Relaxed structures from a DFT study of Ru substituting for Sc at the Σ5 (210)[001] symmetric tilt grain boundary in L12 Al3Sc

They can include metastable forms and reference structures, such as a clean host or a free molecule. Learned potentials proposed many of the starting structures, and made any amorphous part.

A bicrystal and its third vector (Al126RuSc41), relaxed in r2SCAN:
168
Lattice="12.2598 0 0 0 9.1379 -0.0088 0 -0.0255 26.3762" pbc="T T T"
Al 2.046 1.536 0.209
Al 6.129 1.539 0.214
Al 10.212 1.536 0.209
Sc -0.001 8.485 0.864
Sc 4.092 8.477 0.867
Sc 8.165 8.477 0.867
Al 2.05 4.008 1.26
Al 6.129 4.01 1.265
Al 10.208 4.008 1.26
Al -0.001 2.275 1.912
Al 4.089 2.27 1.926
Al 8.169 2.27 1.926
Al 2.048 6.93 2.247
Al 10.21 6.93 2.247
Al 6.129 6.922 2.259
Al 2.046 0.466 2.853
Al 6.129 0.459 2.863
Al 10.211 0.466 2.853
Sc -0.001 5.034 2.952
Sc 4.091 5.027 2.972
Sc 8.167 5.027 2.972
Al -0.001 7.803 3.805
Al 4.088 7.793 3.833
Al 8.17 7.793 3.833
Al 2.047 3.208 3.872
Al 6.129 3.204 3.887
Al 10.211 3.208 3.872
Sc -0.001 1.404 4.715
Sc 4.089 1.387 4.746
Sc 8.169 1.387 4.746
Al 2.045 5.937 4.8
Al 6.129 5.923 4.821
Al 10.212 5.938 4.8
Al 2.045 8.698 5.632
Al 6.129 8.682 5.649
Al 10.213 8.698 5.632
Al -0.001 4.138 5.68
Al 4.093 4.12 5.71
Al 8.165 4.12 5.71
Al 2.044 2.296 6.581
Al 6.129 2.297 6.611
Al 10.213 2.296 6.581
Sc -0.001 6.881 6.555
Sc 4.08 6.859 6.612
Sc 8.177 6.859 6.612
Al -0.001 0.497 7.389
Al 4.078 0.456 7.507
Al 8.18 0.456 7.507
Al 6.129 5.026 7.579
Al 2.027 5.058 7.552
Al 10.231 5.058 7.552
Sc -0.001 3.207 8.395
Al 2.009 7.813 8.4
Al 6.129 7.775 8.393
Al 10.249 7.813 8.4
Sc 4.056 3.192 8.467
Sc 8.202 3.192 8.467
Al 2.024 1.343 9.291
Al 10.234 1.343 9.291
Al 6.129 1.362 9.314
Al -0.001 5.989 9.344
Al 4.021 5.919 9.393
Al 8.237 5.919 9.393
Ru -0.001 8.9 9.735
Sc 4.114 8.646 10.246
Sc 8.144 8.647 10.246
Al 2 4.12 10.316
Al 6.129 4.056 10.345
Al 10.258 4.12 10.316
Al 6.129 6.708 10.93
Al 1.881 6.885 10.943
Al 10.376 6.886 10.943
Al -0.001 2.204 11.146
Al 4.02 2.227 11.263
Al 8.237 2.227 11.263
Al 1.788 0.347 11.794
Al 10.47 0.347 11.794
Al 6.129 0.566 11.927
Sc 4.026 5.138 12.287
Sc 8.231 5.138 12.287
Sc -0.001 5.127 12.358
Al 1.973 2.878 12.934
Al 10.285 2.878 12.934
Al 6.129 3.01 12.98
Al 6.129 7.592 13.37
Al 2.018 7.529 13.464
Al 10.239 7.529 13.464
Sc 4.034 0.649 14.017
Sc 8.224 0.649 14.017
Sc -0.001 0.619 14.157
Al 6.129 5.13 14.405
Al 2.046 5.021 14.452
Al 10.212 5.021 14.452
Al -0.001 6.785 15.139
Al 4.072 6.826 15.09
Al 8.185 6.826 15.09
Al 6.129 2.145 15.422
Al 2.05 2.191 15.437
Al 10.208 2.191 15.437
Al 6.129 8.632 16.014
Al 2.051 8.641 16.062
Al 10.206 8.641 16.062
Sc -0.001 4.058 16.173
Sc 4.109 4.072 16.15
Sc 8.148 4.072 16.15
Al -0.001 1.306 17.033
Al 4.086 1.297 17.003
Al 8.172 1.297 17.003
Al 2.047 5.897 17.058
Al 6.129 5.897 17.058
Al 10.21 5.897 17.058
Sc -0.001 7.71 17.932
Sc 4.091 7.708 17.923
Sc 8.167 7.708 17.923
Al 2.049 3.172 18.002
Al 6.129 3.164 17.986
Al 10.208 3.172 18.002
Al 2.046 0.409 18.835
Al 6.129 0.409 18.82
Al 10.212 0.409 18.835
Al -0.001 4.983 18.893
Al 4.089 4.982 18.882
Al 8.168 4.982 18.882
Sc -0.001 2.24 19.785
Sc 4.09 2.238 19.78
Sc 8.168 2.238 19.781
Al 2.044 6.805 19.781
Al 6.129 6.809 19.78
Al 10.213 6.805 19.781
Al 2.043 4.067 20.737
Al 6.129 4.066 20.733
Al 10.215 4.067 20.737
Al -0.001 8.633 20.683
Al 4.087 8.633 20.676
Al 8.171 8.633 20.676
Al 2.043 1.306 21.569
Al 6.129 1.304 21.566
Al 10.215 1.306 21.569
Sc -0.001 5.906 21.641
Sc 4.086 5.904 21.639
Sc 8.171 5.904 21.639
Al 4.086 3.173 22.55
Al 8.171 3.173 22.55
Al 2.043 7.718 22.498
Al 6.129 7.718 22.495
Al 10.215 7.718 22.498
Al -0.001 3.173 22.553
Sc -0.001 0.405 23.415
Sc 4.084 0.403 23.408
Sc 8.173 0.403 23.408
Al 2.044 4.977 23.52
Al 6.129 4.978 23.516
Al 10.214 4.977 23.52
Al 2.045 2.303 24.124
Al 6.129 2.3 24.123
Al 10.213 2.302 24.124
Al -0.001 6.787 24.457
Al 4.086 6.787 24.452
Al 8.172 6.787 24.452
Al 2.044 8.525 25.115
Al 6.129 8.53 25.114
Al 10.214 8.525 25.115
Sc -0.001 3.849 25.51
Sc 4.09 3.855 25.507
Sc 8.167 3.855 25.507
Al 2.042 6.052 26.164
Al 6.129 6.054 26.168
Al 10.215 6.052 26.164
